Relaxed structures from a DFT study of interstitial H in amorphous In-Zn oxide (In:Zn = 5:1)

They can include metastable forms and reference structures, such as a clean host or a free molecule. Learned potentials proposed many of the starting structures, and made any amorphous part.

A periodic cell (HIn60O102Zn12, charge -1), relaxed in HSE06:
175
Lattice="13.2563 0 0 0 13.2563 0 0 0 13.2563" pbc="T T T"
In 8.018 5.529 0.025
O 2.393 1.987 0.078
O 10.025 1.518 0.217
In 11.858 6.128 0.16
In 1.532 8.29 0.172
In 0.889 3.482 0.688
O 10.782 11.915 0.677
In 11.876 0.605 0.937
O 7.307 7.323 0.947
O 11.339 8.178 0.93
In 3.965 5.267 1.042
O 9.845 5.956 1.007
O 3.106 9.607 0.972
O 0.252 9.833 1.012
In 4.207 1.268 1.181
O 7.75 3.656 1.153
Zn 9.282 8.164 1.183
O 0.661 13.002 1.164
O 2.689 6.944 1.288
In 1.79 11.243 1.364
In 6.302 11.148 1.593
O 13.018 2.21 1.874
O 2.316 4.248 1.937
O 12.903 5.09 1.933
In 9.244 2.292 2.009
O 4.796 3.251 2.013
O 5.267 12.949 2.27
Zn 1.351 5.927 2.61
In 3.685 8.411 2.551
O 7.976 11.8 2.607
O 10.554 0.652 2.729
O 4.819 6.479 2.723
O 5.653 9.397 2.834
In 10.071 11.742 2.765
O 2.961 1.266 2.87
In 12.244 8.565 2.863
In 0.889 0.712 3.048
In 6.593 3.709 3
In 6.74 7.273 3.033
O 0.788 7.708 3.025
O 10.251 3.767 3.123
In 9.642 5.787 3.105
O 8.746 7.813 3.075
O 10.627 9.802 3.127
O 7.567 1.869 3.209
In 12.285 3.636 3.326
O 2.54 11.201 3.304
In 3.304 3.362 3.591
O 7.629 5.39 3.557
O 12.789 12.365 3.607
In 7.023 13.234 3.762
O 11.143 7.046 4.104
In 3.8 12.844 4.06
O 12.894 1.859 4.442
O 2.38 5.24 4.371
O 3.146 8.193 4.532
O 5.113 4.164 4.584
In 11.409 0.352 4.739
In 9.608 8.754 4.706
In 0.909 11.219 4.68
O 5.599 11.873 4.741
In 4.125 6.342 4.797
O 10.118 12.05 4.843
Zn 1.271 7.9 4.907
O 13.072 9.365 4.938
In 5.87 9.75 4.941
O 1.856 13.146 4.896
O 12.54 4.574 5.209
O 5.934 7.565 5.162
O 7.913 9.887 5.244
O 2.238 2.728 5.282
O 4.695 0.917 5.566
O 7.813 0.106 5.686
In 0.829 1.222 6.105
O 8.075 3.656 6.115
In 1.29 4.484 6.101
In 11.759 6.437 6.051
O 10.559 1.696 6.233
O 9.53 7.026 6.23
H 4.532 9.85 6.178
In 6.133 4.436 6.339
O 0.87 6.551 6.396
In 8.884 11.41 6.356
Zn 11.618 3.315 6.524
O 10.26 9.675 6.594
O 12.621 13.014 6.618
O 1.256 10.76 6.689
In 5.884 12.848 6.72
In 8.483 1.773 6.793
In 3.59 2.164 6.775
O 4.366 5.956 6.873
In 12.389 9.754 6.916
In 8.949 5.22 7.194
O 0.045 2.785 7.289
In 5.709 7.509 7.391
O 10.974 4.889 7.468
O 7.019 5.862 7.536
O 5.092 3.241 7.645
O 12.124 7.809 7.619
O 7.246 11.568 7.707
O 2.23 0.907 7.758
O 2.398 3.811 7.831
In 2.967 10.296 7.761
In 9.14 8.27 7.872
In 11.203 0.54 8.016
O 6.91 1 8.018
O 4.505 11.804 7.967
Zn 0.591 12.282 8.12
O 7.137 8.713 8.225
O 9.915 12.094 8.206
In 0.733 7.098 8.42
O 4.419 8.884 8.494
O 9.471 1.458 8.724
In 3.881 4.934 8.727
O 12.532 10.806 8.727
In 1.152 2.2 9.018
O 1.637 8.868 8.954
O 7.655 3.633 9.117
O 9.216 6.274 9.114
In 6.098 10.392 9.061
O 12.86 0.632 9.277
In 5.989 2.335 9.342
O 2.01 11.538 9.257
In 8.179 12.928 9.272
O 13.076 5.729 9.613
O 9.678 9.088 9.64
In 11.08 5.431 9.715
O 5.327 6.138 9.727
O 2.479 6.306 9.71
In 10.732 10.795 9.803
In 3.696 12.677 9.772
In 7.33 5.574 9.964
O 5.405 0.519 10.207
In 3.369 8.178 10.178
O 4.56 3.553 10.276
O 10.925 3.463 10.388
In 0.674 10.254 10.432
O 7.584 11.215 10.368
In 9.024 2.737 10.464
O 4.578 10.847 10.547
O 2.508 0.922 10.672
O 1.183 3.298 10.716
O 10.456 12.487 10.99
Zn 12.298 13.117 10.996
O 8.104 0.958 11.092
In 1.13 5.41 11.244
O 11.957 9.711 11.236
In 9.551 7.971 11.324
Zn 12.423 2.893 11.419
Zn 4.609 5.789 11.532
In 3.217 2.746 11.562
O 10.767 6.377 11.585
O 7.687 6.995 11.55
O 2.184 9.305 11.631
O 7.864 4.136 11.676
O 0.359 11.888 11.702
Zn 6.315 0.305 11.891
O 4.509 7.833 11.902
Zn 7.662 10.575 12.158
O 12.766 1.233 12.336
O 2.969 4.822 12.313
In 1.534 0.188 12.439
In 3.998 10.307 12.432
O 0.38 6.92 12.507
O 12.903 4.367 12.579
In 9.264 13.073 12.591
O 5.28 1.787 12.748
Zn 6.256 7.95 12.711
O 9.21 9.44 12.806
Zn 6.439 3.302 12.918
O 5.663 5.159 13.076
O 6.012 9.973 13.147
O 7.358 12.369 13.089
In 11.645 10.085 13.215
O 3.154 12.194 13.209

A periodic cell (HIn60O102Zn12, charge -1), relaxed in r2SCAN:
175
Lattice="13.2563 0 0 0 13.2563 0 0 0 13.2563" pbc="T T T"
In 8.026 5.549 0.013
O 3.2 12.305 0.027
O 2.375 1.995 0.092
O 10.022 1.563 0.209
In 11.847 6.138 0.165
In 1.524 8.313 0.181
In 0.889 3.499 0.683
O 10.769 11.957 0.671
O 7.329 7.364 0.94
O 11.332 8.18 0.908
In 11.864 0.635 0.952
In 3.989 5.271 1.031
O 9.848 5.943 1.023
O 3.097 9.661 0.968
O 0.222 9.848 1.05
In 4.177 1.182 1.146
O 7.753 3.663 1.147
Zn 9.292 8.194 1.195
O 0.654 13.034 1.176
O 2.712 6.962 1.262
In 1.766 11.273 1.393
In 6.307 11.146 1.599
O 13.014 2.238 1.894
O 2.317 4.268 1.932
In 9.251 2.322 2.029
O 4.797 3.239 1.979
O 12.913 5.126 1.954
O 5.27 12.941 2.304
In 3.682 8.439 2.538
Zn 1.374 5.962 2.583
O 7.985 11.811 2.604
O 10.547 0.681 2.742
O 4.837 6.495 2.708
In 12.273 8.591 2.833
O 5.661 9.403 2.846
In 10.081 11.757 2.757
O 2.963 1.262 2.879
In 6.582 3.721 2.994
In 6.75 7.308 3.029
O 0.852 7.761 2.986
In 0.886 0.744 3.073
In 9.646 5.799 3.129
O 8.763 7.823 3.081
O 10.617 9.8 3.076
O 7.573 1.888 3.235
O 10.265 3.78 3.187
O 2.539 11.192 3.331
In 12.311 3.664 3.36
In 3.31 3.346 3.565
O 7.616 5.408 3.572
O 12.777 12.381 3.583
In 7.022 13.243 3.769
O 11.193 7.049 4.084
In 3.803 12.838 4.084
O 2.42 5.29 4.313
O 12.896 1.874 4.484
O 3.176 8.236 4.536
O 5.09 4.171 4.578
In 9.62 8.788 4.702
In 0.881 11.244 4.697
In 11.398 0.356 4.757
In 4.164 6.375 4.783
O 5.6 11.866 4.78
O 10.141 12.016 4.837
Zn 1.298 7.982 4.882
O 13.045 9.369 4.905
O 1.857 13.159 4.93
In 5.851 9.749 4.982
O 5.944 7.584 5.197
O 2.194 2.759 5.284
O 12.633 4.567 5.278
O 7.909 9.906 5.261
O 4.721 0.956 5.548
O 7.832 0.104 5.692
In 1.405 4.626 6.042
In 11.77 6.46 6.046
O 8.066 3.663 6.072
In 0.815 1.218 6.159
O 10.552 1.732 6.194
O 9.536 7.026 6.193
H 4.424 9.871 6.175
In 6.126 4.438 6.33
O 0.894 6.657 6.368
In 8.905 11.434 6.377
Zn 11.647 3.336 6.532
O 10.265 9.683 6.602
O 12.622 12.939 6.605
O 1.238 10.721 6.692
In 5.907 12.879 6.738
In 8.508 1.791 6.787
In 3.576 2.175 6.761
O 4.311 5.956 6.871
In 12.39 9.748 6.91
In 8.951 5.213 7.173
O 13.005 2.421 7.54
O 10.989 4.903 7.459
O 7.017 5.869 7.524
In 5.676 7.489 7.47
O 5.05 3.276 7.662
O 12.097 7.803 7.654
In 2.986 10.287 7.735
O 7.276 11.598 7.744
O 2.273 0.902 7.786
O 2.277 3.815 7.816
In 9.136 8.263 7.863
In 11.32 0.688 8.031
O 6.934 1.04 8.025
O 4.519 11.818 7.958
Zn 0.554 12.221 8.132
O 7.132 8.728 8.227
O 9.976 12.163 8.19
In 0.731 7.112 8.43
O 4.437 8.914 8.544
O 9.518 1.508 8.734
In 3.827 4.926 8.72
O 12.543 10.746 8.748
O 1.655 8.87 8.969
In 1.139 2.086 9.125
O 7.684 3.675 9.081
O 9.221 6.303 9.085
In 6.12 10.417 9.091
In 6.01 2.38 9.347
O 2.009 11.525 9.255
In 8.247 12.961 9.281
O 12.918 0.442 9.378
O 13.088 5.709 9.602
O 9.624 9.132 9.634
In 11.082 5.452 9.699
O 5.313 6.187 9.676
O 2.472 6.306 9.716
In 3.675 12.713 9.722
In 10.714 10.826 9.77
In 7.333 5.612 9.949
O 5.365 0.576 10.191
In 3.373 8.18 10.208
O 4.574 3.615 10.291
O 10.951 3.475 10.38
In 0.661 10.241 10.442
O 7.601 11.259 10.4
In 9.037 2.764 10.471
O 4.599 10.927 10.573
O 2.485 0.936 10.677
O 1.193 3.298 10.761
O 10.405 12.495 11.009
O 8.072 0.991 11.095
Zn 12.258 13.042 11.081
O 11.91 9.693 11.228
In 1.133 5.41 11.252
In 9.585 8.022 11.335
Zn 12.419 2.898 11.428
Zn 4.634 5.779 11.507
O 7.698 7.03 11.541
In 3.266 2.747 11.597
O 10.748 6.376 11.584
O 2.199 9.34 11.649
O 7.854 4.146 11.661
O 0.349 11.829 11.803
Zn 6.279 0.297 11.853
O 4.513 7.806 11.924
Zn 7.669 10.593 12.174
O 12.758 1.235 12.334
O 2.987 4.832 12.322
In 1.514 0.204 12.449
In 4.003 10.379 12.446
O 0.372 6.946 12.49
O 12.877 4.382 12.585
In 9.22 13.105 12.618
O 5.241 1.809 12.715
Zn 6.26 7.961 12.705
O 9.222 9.492 12.834
Zn 6.443 3.291 12.925
O 5.697 5.167 13.057
O 6.016 9.969 13.141
O 7.295 12.401 13.101
In 11.625 10.117 13.21

A periodic cell (HIn60O102Zn12, charge -1), relaxed in HSE06:
175
Lattice="13.2563 0 0 0 13.2563 0 0 0 13.2563" pbc="T T T"
In 8.035 5.542 0.012
O 2.387 1.993 0.089
O 10.029 1.533 0.234
In 11.857 6.151 0.155
In 1.534 8.306 0.186
In 0.891 3.499 0.704
O 10.789 11.931 0.693
O 7.327 7.335 0.935
O 11.341 8.201 0.924
In 11.878 0.619 0.971
In 3.978 5.278 1.031
O 9.862 5.957 1.004
O 3.107 9.639 0.979
O 0.252 9.845 1.034
In 4.209 1.262 1.178
O 7.767 3.674 1.156
Zn 9.29 8.191 1.175
O 0.666 13.027 1.192
O 2.71 6.963 1.282
In 1.785 11.263 1.386
In 6.308 11.169 1.585
O 13.028 2.229 1.902
O 2.334 4.262 1.93
In 9.26 2.316 2.029
O 4.814 3.258 2.006
O 12.922 5.102 1.96
O 5.272 12.962 2.28
In 3.723 8.43 2.529
Zn 1.372 5.961 2.586
O 7.98 11.82 2.599
O 10.555 0.671 2.741
O 4.853 6.501 2.699
O 5.68 9.416 2.834
In 10.071 11.752 2.767
O 2.974 1.285 2.883
In 12.256 8.588 2.856
In 6.605 3.725 3.001
In 6.769 7.292 3.023
O 0.805 7.738 3.014
In 0.898 0.743 3.079
In 9.66 5.802 3.1
O 8.771 7.829 3.069
O 10.635 9.813 3.132
O 7.576 1.886 3.215
O 10.278 3.787 3.153
O 2.529 11.246 3.327
In 12.312 3.656 3.362
In 3.324 3.368 3.579
O 7.647 5.406 3.551
O 12.791 12.399 3.611
In 7.03 13.247 3.765
O 11.171 7.039 4.102
In 3.803 12.864 4.079
O 2.447 5.295 4.313
O 12.889 1.88 4.48
O 3.187 8.233 4.509
O 5.121 4.178 4.581
In 9.61 8.78 4.708
In 0.899 11.273 4.711
In 11.4 0.362 4.753
In 4.18 6.386 4.775
O 5.599 11.893 4.755
O 10.111 12.057 4.834
Zn 1.308 7.992 4.885
O 13.071 9.403 4.923
In 5.886 9.767 4.949
O 1.858 13.192 4.929
O 5.965 7.575 5.163
O 2.192 2.776 5.274
O 12.638 4.572 5.276
O 7.926 9.917 5.25
O 4.687 0.942 5.583
O 7.81 0.125 5.691
In 1.411 4.64 6.025
In 11.769 6.453 6.047
O 8.056 3.669 6.121
In 0.796 1.235 6.152
O 10.541 1.727 6.195
O 9.524 7.054 6.215
H 4.582 9.838 6.209
In 6.116 4.437 6.354
O 0.914 6.655 6.376
In 8.906 11.441 6.373
Zn 11.642 3.339 6.539
O 10.261 9.691 6.603
O 12.617 12.953 6.605
O 1.277 10.739 6.694
In 5.895 12.873 6.731
In 8.498 1.787 6.794
In 3.544 2.183 6.761
O 4.336 5.968 6.861
In 12.384 9.75 6.901
In 8.941 5.246 7.165
O 10.97 4.916 7.444
In 5.689 7.515 7.409
O 12.997 2.424 7.54
O 7.008 5.876 7.529
O 5.032 3.264 7.646
O 12.119 7.806 7.615
O 7.267 11.594 7.715
O 2.235 0.928 7.775
O 2.279 3.846 7.785
In 2.969 10.297 7.788
In 9.124 8.285 7.866
In 11.301 0.675 8.018
O 6.923 1.023 8.032
O 4.513 11.809 7.972
Zn 0.549 12.223 8.134
O 7.124 8.728 8.226
O 9.961 12.158 8.204
In 0.729 7.117 8.425
O 4.416 8.893 8.515
O 9.508 1.505 8.722
In 3.818 4.93 8.709
O 12.543 10.735 8.734
O 1.644 8.869 8.984
In 1.106 2.066 9.124
O 7.62 3.648 9.119
O 9.209 6.279 9.093
In 6.103 10.419 9.061
In 5.962 2.354 9.333
O 2.004 11.536 9.275
In 8.228 12.951 9.271
O 12.884 0.446 9.368
O 13.064 5.752 9.617
O 9.663 9.111 9.63
In 11.07 5.448 9.711
O 5.303 6.133 9.7
O 2.463 6.307 9.712
In 10.73 10.816 9.771
In 3.685 12.687 9.768
In 7.318 5.595 9.951
O 5.365 0.557 10.209
In 3.37 8.172 10.196
O 4.505 3.561 10.253
O 10.915 3.487 10.408
O 7.574 11.25 10.369
In 9.01 2.759 10.453
In 0.67 10.247 10.455
O 4.58 10.876 10.558
O 2.474 0.92 10.684
O 1.164 3.295 10.733
O 10.422 12.455 11.029
O 8.104 0.972 11.089
Zn 12.266 13.043 11.087
In 1.117 5.409 11.245
O 11.938 9.718 11.234
In 9.556 8.005 11.323
Zn 12.389 2.899 11.459
Zn 4.607 5.777 11.514
O 7.692 7.011 11.534
In 3.205 2.753 11.576
O 10.761 6.402 11.58
O 2.195 9.313 11.649
O 7.863 4.15 11.673
O 0.36 11.839 11.796
Zn 6.309 0.32 11.87
O 4.514 7.814 11.905
Zn 7.656 10.594 12.151
O 2.961 4.829 12.313
O 12.751 1.228 12.352
In 3.993 10.344 12.44
In 1.521 0.191 12.465
O 0.388 6.928 12.519
O 12.893 4.379 12.598
In 9.248 13.097 12.614
O 5.275 1.804 12.744
Zn 6.261 7.957 12.702
O 9.197 9.461 12.807
Zn 6.448 3.309 12.932
O 5.668 5.163 13.062
O 6.006 9.983 13.145
O 7.339 12.388 13.089
In 11.663 10.117 13.211
O 3.163 12.231 13.237
